Relaxed crystal structures

BaSi2S5 (C2), relaxed in r2SCAN+rVV10:
{"group": "C2", "cell": {"a": 10.125, "b": 5.322, "c": 7.059, "beta": 96.22}, "sites": [["Ba", "2a", 0, 0, 0], ["Si", "4c", 0.8353, 0.6506, 0.4048], ["S", "4c", 0.8368, 0.4916, 0.1407], ["S", "4c", 0.6764, -0.0821, 0.3512], ["S", "2b", 0, -0.1047, 0.5]]}

BaSi3P2S4 (C2/c), relaxed in r2SCAN+rVV10:
{"group": "C2/c", "cell": {"a": 10.809, "b": 5.162, "c": 16.843, "beta": 105.15}, "sites": [["Ba", "4a", 0, 0, 0], ["Si", "8f", 0.2764, 0.6545, 0.1781], ["Si", "4e", 0, 0.6434, 0.25], ["P", "8f", 0.1294, 0.9167, 0.2079], ["S", "8f", 0.1977, 0.4839, 0.0657], ["S", "8f", 0.4129, 0.9143, 0.1451]]}

BaSi3P2S4 (P21), relaxed in r2SCAN+rVV10:
{"group": "P2_1", "cell": {"a": 6.208, "b": 5.802, "c": 12.639, "beta": 102.55}, "sites": [["Ba", "2a", 0.9883, 0, 0.821], ["Si", "2a", 0.4617, 0.0945, 0.0792], ["Si", "2a", 0.6166, 0.1089, 0.3536], ["Si", "2a", 0.1776, 0.1003, 0.497], ["P", "2a", 0.7347, -0.006, 0.2137], ["P", "2a", 0.8379, -0.0105, 0.5106], ["S", "2a", 0.5353, -0.0241, 0.9273], ["S", "2a", 0.1382, 0.0085, 0.0787], ["S", "2a", 0.2788, 0.0006, 0.3516], ["S", "2a", 0.3879, -0.0134, 0.645]]}
